Relaxed point defects in ScTeZrSbRh2 (P-4m2)

Each is one defect in a periodic cell, named by the atoms that it adds and removes. Nearby atoms may have rearranged, and its site needn't be the most stable one. Unless it was free, the lattice is the bulk crystal's, which may come from another functional.

One interstitial H atom (HRh36Sb18Sc18Te18Zr18, charge +1), relaxed in r2SCAN+rVV10:
109
Lattice="-4.4315 -13.2945 0 -8.863 8.863 -6.2709 4.4315 4.4315 -12.5418" pbc="T T T"
Rh -4.432 6.624 -17.252
Rh -4.435 11.076 -17.166
Zr -6.593 -2.215 -15.66
Sb -4.417 0.009 -15.681
Sb -8.862 0.106 -15.667
Zr -6.633 2.232 -15.69
Sb -4.42 4.431 -15.681
Zr -6.664 6.632 -15.692
Zr -2.196 6.63 -15.688
Sb -4.428 8.757 -15.668
H -4.434 11.081 -15.553
Rh -2.215 -4.433 -14.136
Rh -6.645 0.002 -14.141
Rh -2.211 -0.001 -14.132
Rh -6.648 4.431 -14.14
Rh -2.208 4.428 -14.134
Rh -6.652 8.858 -14.142
Rh -2.213 8.858 -14.141
Sc -4.432 -4.427 -12.551
Sc -0.001 -4.423 -12.557
Te -2.215 -6.642 -12.549
Te -11.072 -2.215 -12.546
Te -6.648 -2.215 -12.544
Te -2.215 -2.215 -12.549
Sc -8.864 0.003 -12.545
Sc -4.43 0.003 -12.548
Sc 0 -0.002 -12.548
Te -6.643 2.219 -12.547
Te -2.211 2.216 -12.545
Te 2.228 2.214 -12.535
Sc -4.431 4.433 -12.548
Sc 0.001 4.436 -12.547
Te -6.645 6.646 -12.548
Te -2.214 6.647 -12.547
Sc -4.434 8.863 -12.544
Rh -4.44 -6.643 -10.965
Rh -0.004 -6.628 -10.981
Rh -8.869 -2.218 -10.965
Rh -4.44 -2.215 -10.967
Rh -0.007 -2.218 -10.967
Rh -8.866 2.213 -10.965
Rh -4.436 2.217 -10.963
Rh 0.004 2.216 -10.957
Rh -4.439 6.648 -10.963
Zr -2.237 -6.63 -9.418
Sb -8.865 -4.431 -9.408
Sb -4.441 -4.425 -9.412
Sb -0.005 -4.431 -9.412
Zr -11.081 -2.217 -9.413
Zr -6.652 -2.214 -9.413
Zr -2.225 -2.216 -9.416
Sb -8.861 0 -9.413
Sb -4.431 0.001 -9.414
Sb -0.01 -0.009 -9.413
Zr -6.649 2.216 -9.413
Zr -2.223 2.217 -9.412
Zr 2.157 2.216 -9.389
Sb -8.859 4.429 -9.413
Sb -4.433 4.432 -9.409
Sb -0.011 4.442 -9.411
Zr -6.652 6.647 -9.411
Zr -2.225 6.651 -9.412
Rh -2.221 -8.86 -7.869
Rh -11.086 -4.437 -7.852
Rh -6.654 -4.432 -7.861
Rh -2.224 -4.431 -7.866
Rh -11.079 -0.003 -7.867
Rh -6.647 -0.002 -7.865
Rh -2.219 -0.002 -7.865
Rh -6.654 4.432 -7.853
Rh -2.222 4.431 -7.86
Sc -4.435 -8.862 -6.276
Te -6.644 -6.647 -6.275
Te -2.213 -6.644 -6.276
Sc -8.862 -4.428 -6.276
Sc -4.433 -4.43 -6.277
Sc -0.003 -4.43 -6.28
Te -11.072 -2.211 -6.279
Te -6.638 -2.215 -6.276
Te -2.21 -2.215 -6.276
Sc -8.859 -0.007 -6.286
Sc -4.428 -0.004 -6.28
Sc -0.003 0.001 -6.279
Te -11.076 2.21 -6.28
Te -6.636 2.21 -6.278
Te -2.209 2.214 -6.277
Sc -8.861 4.415 -6.283
Sc -4.43 4.428 -6.276
Te -6.649 6.646 -6.266
Rh -8.873 -6.649 -4.686
Rh -4.434 -6.649 -4.691
Rh -8.862 -2.216 -4.693
Rh -4.428 -2.219 -4.69
Rh -0.002 -2.218 -4.692
Rh -4.428 2.207 -4.691
Rh 0 2.212 -4.693
Sb -4.427 -8.864 -3.142
Zr -6.644 -6.647 -3.141
Zr -2.216 -6.648 -3.143
Sb -4.424 -4.433 -3.138
Zr -6.64 -2.216 -3.143
Zr -2.211 -2.219 -3.139
Sb -4.416 -0.008 -3.137
Sb 0.005 -0.002 -3.141
Zr -2.21 2.211 -3.142
Sb -4.418 4.421 -3.142
Rh -2.209 -4.43 -1.582
Rh -2.206 -0.007 -1.58
Sc -4.43 -13.279 -0.011

One interstitial H atom (HRh36Sb18Sc18Te18Zr18, charge -1), relaxed in r2SCAN+rVV10:
109
Lattice="-4.4315 -13.2945 0 -8.863 8.863 -6.2709 4.4315 4.4315 -12.5418" pbc="T T T"
Rh -4.431 6.657 -17.229
Rh -4.436 11.083 -17.229
Sb -4.437 -4.425 -15.666
Zr -6.655 -2.206 -15.675
Sb -8.882 0.027 -15.677
Sb -4.426 0.004 -15.674
Zr -6.636 2.214 -15.682
Sb -4.428 4.44 -15.677
Zr -6.636 6.665 -15.674
Zr -2.217 6.657 -15.677
Sb -4.425 8.876 -15.672
Rh -2.22 -4.438 -14.154
Rh -6.649 0.003 -14.128
Rh -2.217 0.004 -14.124
Rh -6.632 4.441 -14.113
Rh -2.219 4.432 -14.131
Rh -6.645 8.876 -14.124
Rh -2.214 8.871 -14.123
Te -2.214 -6.683 -12.577
Sc -8.871 0.014 -12.553
Te -2.228 6.661 -12.553
Sc -4.36 -4.433 -12.482
Sc -0.083 -4.439 -12.475
Te -6.646 -2.214 -12.542
Te -2.212 -2.198 -12.545
Sc -4.44 0.007 -12.54
Sc 0.007 0.008 -12.538
Te -6.641 2.222 -12.539
Te -2.213 2.22 -12.54
Te 2.22 2.219 -12.541
Sc -4.428 4.437 -12.539
Sc -0.016 4.432 -12.542
Te -6.641 6.657 -12.54
Sc -4.433 8.875 -12.542
Rh -4.507 -6.661 -10.978
Rh 0.068 -6.662 -10.977
Rh -8.875 -2.208 -10.961
Rh -4.464 -2.2 -10.951
Rh -8.864 2.218 -10.957
Rh -4.432 2.219 -10.955
Rh -0.003 2.222 -10.957
Rh -4.444 6.651 -10.956
Rh 0.026 -2.199 -10.949
H -2.208 -4.692 -10.781
Zr -2.218 -6.456 -9.536
Sb -8.864 -4.424 -9.406
Sb -4.47 -4.419 -9.383
Sb 0.043 -4.418 -9.38
Zr -2.219 -2.284 -9.446
Zr -11.086 -2.208 -9.411
Zr -6.666 -2.201 -9.406
Sb -8.87 0.008 -9.406
Sb -4.42 -0.001 -9.402
Sb -0.001 0.002 -9.403
Zr -6.649 2.218 -9.408
Zr -2.212 2.22 -9.408
Zr 2.212 2.235 -9.406
Sb -8.86 4.433 -9.403
Sb -4.43 4.433 -9.403
Sb 0.021 4.46 -9.406
Zr -2.233 6.645 -9.409
Zr -6.65 6.651 -9.406
Rh -2.218 -8.844 -7.865
Rh -11.08 -4.431 -7.861
Rh -11.086 0.006 -7.855
Rh -6.652 0.008 -7.856
Rh -2.215 -0.007 -7.866
Rh -6.649 4.433 -7.854
Rh -2.218 4.43 -7.854
Rh -6.665 -4.425 -7.843
Rh -2.217 -4.395 -7.804
Te -2.213 -11.059 -6.277
Sc -4.426 -8.849 -6.281
Te -6.647 -6.643 -6.268
Te -2.212 -6.64 -6.294
Sc -13.28 -4.431 -6.272
Sc -8.87 -4.425 -6.27
Sc -4.431 -4.423 -6.257
Sc -0.003 -4.422 -6.258
Te -11.061 -2.203 -6.283
Te -6.647 -2.207 -6.269
Te -2.211 -2.196 -6.265
Sc -8.868 0.01 -6.273
Sc -4.431 0.004 -6.278
Sc 0.002 0.007 -6.278
Te -11.078 2.212 -6.274
Te -6.644 2.221 -6.269
Te -2.21 2.216 -6.278
Sc -8.866 4.437 -6.27
Sc -4.431 4.437 -6.269
Te -6.644 6.65 -6.268
Rh -8.871 -6.644 -4.686
Rh -4.438 -6.644 -4.685
Rh -8.858 -2.211 -4.687
Rh -4.44 -2.209 -4.685
Rh 0.002 -2.21 -4.684
Rh -4.437 2.22 -4.691
Rh -0.002 2.219 -4.694
Zr -2.218 2.218 -3.154
Sb -4.427 -8.859 -3.126
Zr -6.651 -6.647 -3.14
Zr -2.221 -6.644 -3.142
Sb -4.432 -4.428 -3.131
Zr -6.649 -2.21 -3.137
Zr -2.217 -2.218 -3.142
Sb -4.43 0.004 -3.137
Sb 0.001 0.004 -3.138
Rh -2.217 -4.43 -1.587
Rh -2.218 -0.013 -1.597

One interstitial H atom (HRh36Sb18Sc18Te18Zr18, atomic moments summing to 0.7 μB), relaxed in r2SCAN+rVV10:
109
Lattice="-4.4315 -13.2945 0 -8.863 8.863 -6.2709 4.4315 4.4315 -12.5418" pbc="T T T"
Rh -4.432 6.653 -17.23
Rh -4.433 11.087 -17.231
Sb -4.431 -4.431 -15.672
Zr -6.649 -2.209 -15.68
Sb -8.872 0.012 -15.67
Sb -4.425 -0.001 -15.672
Zr -6.636 2.215 -15.681
Zr -2.217 2.215 -15.675
Sb -4.427 4.436 -15.678
Zr -6.64 6.657 -15.677
Zr -2.218 6.652 -15.681
Sb -4.427 8.871 -15.676
Rh -2.217 -4.444 -14.135
Rh -6.648 0 -14.129
Rh -2.216 -0.007 -14.12
Rh -6.635 4.436 -14.118
Rh -2.219 4.428 -14.131
Rh -6.646 8.871 -14.127
Rh -2.217 8.867 -14.129
Te -2.212 -6.676 -12.563
Sc -8.863 0.012 -12.55
Te -2.227 6.651 -12.552
Sc -4.419 -4.437 -12.528
Sc -0.019 -4.438 -12.523
Te -6.645 -2.214 -12.541
Te -2.212 -2.223 -12.533
Sc -4.435 0 -12.54
Sc 0.004 0.003 -12.538
Te -6.639 2.219 -12.539
Te -2.212 2.214 -12.54
Te 2.221 2.217 -12.542
Sc -4.43 4.433 -12.541
Sc -0.012 4.432 -12.548
Te -6.641 6.653 -12.54
Sc -4.432 8.871 -12.548
Rh -4.489 -6.657 -10.981
Rh 0.052 -6.654 -10.979
Rh -8.872 -2.211 -10.964
Rh -4.453 -2.217 -10.951
Rh 0.015 -2.216 -10.951
Rh -8.866 2.218 -10.959
Rh -4.433 2.214 -10.956
Rh -0.003 2.222 -10.958
Rh -4.439 6.649 -10.958
H -2.226 -4.866 -10.575
Zr -2.217 -6.51 -9.494
Sb -8.862 -4.428 -9.408
Sb -4.456 -4.426 -9.389
Sb 0.032 -4.425 -9.385
Zr -11.081 -2.209 -9.414
Zr -6.659 -2.207 -9.407
Zr -2.217 -2.248 -9.415
Sb -8.864 0.003 -9.406
Sb -4.423 -0.002 -9.404
Sb 0.002 0 -9.406
Zr -6.648 2.217 -9.409
Zr -2.214 2.219 -9.411
Zr 2.215 2.228 -9.413
Sb -8.859 4.432 -9.402
Sb -4.43 4.431 -9.404
Sb 0.014 4.443 -9.399
Zr -2.228 6.646 -9.41
Zr -6.646 6.65 -9.407
Rh -2.215 -8.859 -7.86
Rh -11.076 -4.431 -7.861
Rh -11.082 0.004 -7.858
Rh -6.65 0.002 -7.858
Rh -2.215 -0.003 -7.863
Rh -6.647 4.431 -7.856
Rh -2.215 4.431 -7.858
Rh -6.661 -4.43 -7.847
Rh -2.216 -4.394 -7.799
Te -2.211 -11.07 -6.276
Sc -4.428 -8.852 -6.279
Te -2.212 -6.652 -6.282
Te -6.645 -6.646 -6.267
Sc -13.282 -4.428 -6.277
Sc -8.864 -4.428 -6.27
Sc -4.427 -4.423 -6.258
Sc -0.003 -4.421 -6.259
Te -11.058 -2.213 -6.28
Te -6.643 -2.213 -6.268
Te -2.211 -2.195 -6.258
Sc -8.863 0.007 -6.273
Sc -4.432 0.003 -6.276
Sc 0.003 0.007 -6.278
Te -11.073 2.215 -6.271
Te -6.643 2.218 -6.271
Te -2.211 2.216 -6.274
Sc -8.862 4.437 -6.272
Sc -4.43 4.434 -6.272
Te -6.64 6.648 -6.27
Rh -8.867 -6.647 -4.686
Rh -4.435 -6.646 -4.686
Rh -8.858 -2.215 -4.686
Rh -4.439 -2.213 -4.682
Rh 0.003 -2.211 -4.683
Rh -4.435 2.217 -4.691
Rh 0.001 2.218 -4.695
Sb -4.429 -8.864 -3.132
Zr -6.648 -6.651 -3.135
Zr -2.218 -6.642 -3.14
Sb -4.43 -4.432 -3.128
Zr -2.216 -2.217 -3.139
Sb -4.43 0.002 -3.136
Sb 0.004 0.003 -3.136
Zr -2.217 2.215 -3.149
Rh -2.215 -4.431 -1.584
Rh -2.216 -0.008 -1.593
